Relaxed crystal structures

LaTiO3 (Pnma), relaxed in r2SCAN:
{"group": "Pnma", "cell": {"a": 5.603, "b": 7.944, "c": 5.588}, "sites": [["La", "4c", 0.0493, 0.25, 0.9933], ["Ti", "4b", 0.5, 0, 0], ["O", "4c", 0.4937, 0.25, 0.0762], ["O", "8d", 0.2964, 0.0384, 0.7097]]}

SmTiO3 (Pnma), relaxed in r2SCAN:
{"group": "Pnma", "cell": {"a": 5.747, "b": 7.692, "c": 5.399}, "sites": [["Sm", "4c", 0.0706, 0.25, 0.9789], ["Ti", "4b", 0.5, 0, 0], ["O", "4c", 0.4681, 0.25, 0.1079], ["O", "8d", 0.3032, 0.051, 0.6964]]}

EuHfS3 (Pnma), relaxed in r2SCAN:
{"group": "Pnma", "cell": {"a": 7.09, "b": 9.639, "c": 6.607}, "sites": [["Eu", "4c", 0.0901, 0.25, 0.969], ["Hf", "4b", 0.5, 0, 0], ["S", "4c", 0.4768, 0.25, 0.1089], ["S", "8d", 0.3067, 0.0543, 0.6859]]}

LuTiO3 (R-3), relaxed in r2SCAN:
{"group": "R-3", "cell": {"a": 5.398, "c": 14.303}, "sites": [["Lu", "6c", 0, 0, 0.3599], ["Ti", "6c", 0, 0, 0.1521], ["O", "18f", 0.3103, 0.019, 0.2456]]}

LuTiO3 (Cc), relaxed in r2SCAN:
{"group": "Cc", "cell": {"a": 10.363, "b": 5.984, "c": 11.73, "beta": 90.2}, "sites": [["Lu", "4a", 0, 0.001, 0], ["Lu", "4a", 0.1646, 0.4976, 0.4553], ["Lu", "4a", 0.3323, 0.0018, 0.9551], ["Ti", "4a", 0.1916, 0.1922, 0.2226], ["Ti", "4a", 0.3318, 0.3875, 0.7241], ["Ti", "4a", 0.472, 0.1922, 0.2241], ["O", "4a", 0.0081, 0.0089, 0.198], ["O", "4a", 0.1527, 0.1529, 0.3874], ["O", "4a", 0.1565, 0.4924, 0.7441], ["O", "4a", 0.1798, 0.1809, 0.0575], ["O", "4a", 0.3183, 0.32, 0.5614], ["O", "4a", 0.332, 0.0176, 0.7446], ["O", "4a", 0.3462, 0.3502, 0.8898], ["O", "4a", 0.4981, 0.1943, 0.3907], ["O", "4a", 0.4986, 0.1408, 0.06]]}

PrTiO3 (Pnma), relaxed in r2SCAN:
{"group": "Pnma", "cell": {"a": 5.67, "b": 7.879, "c": 5.529}, "sites": [["Pr", "4c", 0.0594, 0.25, 0.988], ["Ti", "4b", 0.5, 0, 0], ["O", "4c", 0.4846, 0.25, 0.087], ["O", "8d", 0.2989, 0.0431, 0.7059]]}
